Relaxed structures: BZrN2Cl

In BZrN2Cl, every Zr atom was replaced by Ti, Sn or Hf. Each began in the structure of BZrN2Cl, and the atoms and the lattice relaxed within its symmetry.

BZrN2Cl (I-4m2), relaxed in PBEsol (VASP):
{"group": "I-4m2", "cell": {"a": 3.924, "c": 8.785}, "sites": [["B", "2b", 0, 0, 0.5], ["Cl", "2a", 0, 0, 0], ["N", "4e", 0, 0, 0.3466], ["Zr", "2d", 0, 0.5, 0.75]]}

BZrN2Cl (I-4m2), relaxed in LDA (Quantum ESPRESSO):
{"group": "I-4m2", "cell": {"a": 3.894, "c": 8.722}, "sites": [["B", "2b", 0, 0, 0.5], ["Cl", "2a", 0, 0, 0], ["N", "4e", 0, 0, 0.3464], ["Zr", "2d", 0, 0.5, 0.75]]}

BZrN2Cl (I-4m2), relaxed in vdW-DF-cx (SIESTA):
{"group": "I-4m2", "cell": {"a": 3.929, "c": 8.853}, "sites": [["B", "2b", 0, 0, 0.5], ["Cl", "2a", 0, 0, 0], ["N", "4e", 0, 0, 0.3456], ["Zr", "2d", 0, 0.5, 0.75]]}

BTiN2Cl (I-4m2), unstable to distortion according to a learned potential, relaxed in r2SCAN (GPAW):
{"group": "I-4m2", "cell": {"a": 3.744, "c": 8.59}, "sites": [["B", "2b", 0, 0, 0.5], ["Cl", "2a", 0, 0, 0], ["N", "4e", 0, 0, 0.3425], ["Ti", "2d", 0, 0.5, 0.75]]}

BTiN2Cl (I-4m2), unstable to distortion according to a learned potential, relaxed in vdW-DF-cx (SIESTA):
{"group": "I-4m2", "cell": {"a": 3.716, "c": 8.671}, "sites": [["B", "2b", 0, 0, 0.5], ["Cl", "2a", 0, 0, 0], ["N", "4e", 0, 0, 0.3405], ["Ti", "2d", 0, 0.5, 0.75]]}

BSnN2Cl (I-4m2), unstable to distortion according to a learned potential, relaxed in r2SCAN (GPAW):
{"group": "I-4m2", "cell": {"a": 3.872, "c": 8.945}, "sites": [["B", "2b", 0, 0, 0.5], ["Cl", "2a", 0, 0, 0], ["N", "4e", 0, 0, 0.3491], ["Sn", "2d", 0, 0.5, 0.75]]}

BSnN2Cl (I-4m2), unstable to distortion according to a learned potential, relaxed in vdW-DF-cx (SIESTA):
{"group": "I-4m2", "cell": {"a": 3.89, "c": 9.129}, "sites": [["B", "2b", 0, 0, 0.5], ["Cl", "2a", 0, 0, 0], ["N", "4e", 0, 0, 0.3491], ["Sn", "2d", 0, 0.5, 0.75]]}

BHfN2Cl (I-4m2), relaxed in LDA (Quantum ESPRESSO):
{"group": "I-4m2", "cell": {"a": 3.867, "c": 8.711}, "sites": [["B", "2b", 0, 0, 0.5], ["Cl", "2a", 0, 0, 0], ["Hf", "2d", 0, 0.5, 0.75], ["N", "4e", 0, 0, 0.3463]]}

BHfN2Cl (I-4m2), relaxed in r2SCAN (GPAW):
{"group": "I-4m2", "cell": {"a": 3.922, "c": 8.778}, "sites": [["B", "2b", 0, 0, 0.5], ["Cl", "2a", 0, 0, 0], ["Hf", "2d", 0, 0.5, 0.75], ["N", "4e", 0, 0, 0.3473]]}

BHfN2Cl (I-4m2), relaxed in vdW-DF-cx (SIESTA):
{"group": "I-4m2", "cell": {"a": 3.896, "c": 8.838}, "sites": [["B", "2b", 0, 0, 0.5], ["Cl", "2a", 0, 0, 0], ["Hf", "2d", 0, 0.5, 0.75], ["N", "4e", 0, 0, 0.3453]]}

BTiN2Cl (I-4m2), held on the lattice of BZrN2Cl, relaxed in PBEsol (VASP):
{"group": "I-4m2", "cell": {"a": 3.924, "c": 8.785}, "sites": [["B", "2b", 0, 0, 0.5], ["Cl", "2a", 0, 0, 0], ["N", "4e", 0, 0, 0.3434], ["Ti", "2d", 0, 0.5, 0.75]]}

BTiN2Cl (I-4m2), held on the lattice of BZrN2Cl, relaxed in r2SCAN (GPAW):
{"group": "I-4m2", "cell": {"a": 3.948, "c": 8.796}, "sites": [["B", "2b", 0, 0, 0.5], ["Cl", "2a", 0, 0, 0], ["N", "4e", 0, 0, 0.3446], ["Ti", "2d", 0, 0.5, 0.75]]}

BTiN2Cl (I-4m2), held on the lattice of BZrN2Cl, relaxed in vdW-DF-cx (SIESTA):
{"group": "I-4m2", "cell": {"a": 3.929, "c": 8.853}, "sites": [["B", "2b", 0, 0, 0.5], ["Cl", "2a", 0, 0, 0], ["N", "4e", 0, 0, 0.3421], ["Ti", "2d", 0, 0.5, 0.75]]}
